Relaxed surfaces of ZnIn3TeAs3 (R3m)

Miller indices refer to the conventional cell with roughly a = 8.6 Å, c = 10.5 Å. A slab's termination, or an adsorbate's site, needn't be the most stable one. Unless it was free, the lattice is the bulk crystal's, which may come from another functional.

A (11-20) slab (9 As, 9 In, 3 Te and 3 Zn atoms), relaxed in r2SCAN+rVV10 with the first 8 atoms held:
24
Lattice="6.0827 0 0 0.0134 8.607 0 0 0 25.2206" pbc="T T F"
As 4.729 0.137 11.504
In 3.242 6.59 11.469
In 3.235 2.287 11.736
As 4.736 4.441 11.701
In 0.001 0.269 13.752
As 1.552 2.387 13.752
Zn 0.007 4.305 13.752
Te 1.559 6.496 13.752
As 4.979 0.021 7.115
As 4.867 4.513 7.061
In 3.808 2.233 7.672
In 3.478 6.623 7.777
Te 1.554 2.175 9.415
In 6.079 4.578 9.42
Zn 5.995 8.602 9.37
As 1.518 6.717 9.479
As 4.643 4.429 15.74
In 3.145 2.263 15.873
As 4.693 0.142 15.973
In 3.204 6.604 16.143
In 0.435 4.622 17.499
Zn 0.476 8.56 17.495
Te 1.657 2.207 18.295
As 1.735 6.684 18.323

A (11-20) slab (9 As, 9 In, 3 Te and 3 Zn atoms), relaxed in r2SCAN+rVV10:
24
Lattice="6.0827 0 0 0.0134 8.607 0 0 0 27.0397" pbc="T T F"
As 5.154 4.115 6.766
In 3.258 2.988 7.725
Te 1.68 6.433 8.877
Zn 5.836 4.446 9.057
As 1.391 2.472 9.393
In 0.369 0.101 9.698
In 3.237 2.307 11.284
As 4.715 4.461 11.259
In 3.059 6.483 11.383
As 4.587 0.052 11.492
Te 1.476 2.164 13.52
In 6.042 4.596 13.52
As 1.518 6.69 13.52
Zn 5.995 8.54 13.52
As 4.587 0.052 15.548
In 3.059 6.483 15.657
In 3.237 2.307 15.755
As 4.715 4.461 15.78
In 0.369 0.101 17.341
As 1.391 2.472 17.646
Zn 5.836 4.446 17.983
Te 1.68 6.433 18.162
In 3.258 2.988 19.314
As 5.154 4.115 20.274

A (01-12) slab (9 As, 9 In, 3 Te and 3 Zn atoms), relaxed in r2SCAN+rVV10 with the first 8 atoms held:
24
Lattice="6.0827 0 0 0 8.5976 0 0 0 25.3335" pbc="T T F"
Zn 6.075 4.299 11.474
As 1.347 2.248 11.61
As 1.347 6.35 11.61
In 6.075 0 11.741
Te 4.523 4.299 13.665
In 2.841 2.016 13.759
In 2.841 6.582 13.759
As 4.524 0 13.86
As 1.556 2.134 7.091
As 1.556 6.463 7.091
Zn 0.609 0 7.688
In 0.261 4.299 7.778
Te 4.539 0 9.366
In 2.819 2.28 9.362
In 2.819 6.317 9.362
As 4.483 4.299 9.633
Zn 5.917 0 15.882
As 1.28 2.02 15.919
As 1.28 6.578 15.919
In 6.057 4.299 16.071
In 3.245 2.288 17.532
In 3.245 6.31 17.532
Te 4.674 0 18.302
As 4.642 4.299 18.357

A (11-23) slab (12 As, 12 In, 4 Te and 4 Zn atoms), relaxed in r2SCAN+rVV10 with the first 13 atoms held:
32
Lattice="6.0827 0 0 -0.0067 13.5954 0 0 0 25.869" pbc="T T F"
In 2.841 3.998 10.704
As 1.34 8.978 11.313
As 4.524 2.118 11.438
In 2.841 0.174 11.98
In 6.068 6.887 12.149
Te 4.517 11.574 12.613
As 1.34 4.714 12.736
Zn 6.069 2.725 13.256
In 2.834 9.438 13.425
As 1.34 0.822 14.035
As 4.517 7.558 14.159
In 2.834 5.614 14.702
In 6.061 12.327 14.871
Te 3.741 1.395 7.521
As 1.878 3.104 8.343
As 4.716 10.338 8.367
In 3.201 12.416 8.641
In 6.078 1.552 9.402
In 3.314 8.614 9.684
Te 4.615 6.123 9.767
As 1.151 12.863 10.106
Zn 5.985 10.788 10.452
Te 4.535 3.401 15.381
As 1.439 10.186 15.544
Zn 0.225 8.063 15.757
In 2.848 1.165 16.172
As 1.632 6.459 16.909
As 4.383 12.73 16.888
In 3.868 9.805 16.965
In 0.643 4.106 17.102
Zn 5.979 0.622 17.726
As 1.612 2.059 18.365

A (10-11) slab (9 As, 9 In, 3 Te and 3 Zn atoms), relaxed in r2SCAN+rVV10 with the first 12 atoms held:
24
Lattice="6.0827 0 0 -0.0067 6.0827 0 0 0 31.0409" pbc="T T F"
Zn 6.075 0.007 11.705
In 2.841 3.238 11.705
Te 4.523 1.558 13.254
As 1.34 4.737 13.253
In 2.841 0.011 14.936
In 6.068 3.242 14.936
As 1.34 1.56 16.433
As 4.517 4.741 16.433
Zn 6.069 0.014 17.788
In 2.834 3.245 17.788
Te 4.517 1.564 19.336
As 1.334 4.744 19.335
Te 5.141 0.941 7.17
As 0.945 5.132 7.165
In 0.007 3.213 8.822
In 2.863 6.073 8.822
As 1.401 1.575 10.371
As 4.503 4.68 10.371
In 0.016 3.217 21.007
In 2.86 6.063 21.007
As 1.55 1.705 22.602
As 4.373 4.531 22.602
Zn 5.93 0.153 22.919
In 2.017 4.062 24.148

A (11-20) slab (18 As, 18 In, 6 Te and 6 Zn atoms), relaxed in r2SCAN+rVV10:
48
Lattice="8.607 0 0 -0.0189 12.1655 0 0 0 27.5036" pbc="T T F"
As 4.505 1.277 7.045
As 0.027 1.166 7.123
In 2.24 2.244 7.709
In 6.604 2.564 7.803
Te 2.177 10.514 9.134
As 6.683 10.498 9.077
Te 2.198 4.679 9.328
In 4.589 12.016 9.342
Zn 8.55 12.057 9.308
As 6.701 4.591 9.484
Zn -0.001 5.897 10.141
In 4.594 5.91 10.139
In 6.588 9.207 11.277
As 0.169 1.39 11.357
As 4.405 1.398 11.552
In 6.598 2.833 11.572
In 2.263 9.21 11.574
As 0.115 7.68 11.672
In 2.269 2.927 11.771
As 4.442 7.733 11.896
Zn 4.298 0.136 13.641
In 0.285 0.137 13.652
As 2.376 10.737 13.741
Te 6.49 10.729 13.733
Te 6.499 4.647 13.771
As 2.385 4.654 13.762
In 0.276 6.22 13.852
Zn 4.289 6.219 13.862
As 4.452 1.65 15.607
In 2.26 9.01 15.733
As 0.124 1.598 15.832
In 2.273 3.128 15.93
In 6.589 8.916 15.931
As 4.395 7.481 15.951
As 0.16 7.473 16.147
In 6.597 3.124 16.226
Zn -0.011 11.98 17.363
In 4.585 11.993 17.364
As 6.692 10.674 18.02
In 4.598 5.933 18.161
Zn 8.56 5.974 18.195
Te 2.189 10.762 18.176
Te 2.187 4.432 18.37
As 6.693 4.415 18.426
In 6.595 8.647 19.701
In 2.231 8.327 19.794
As 0.018 7.249 20.381
As 4.496 7.36 20.459
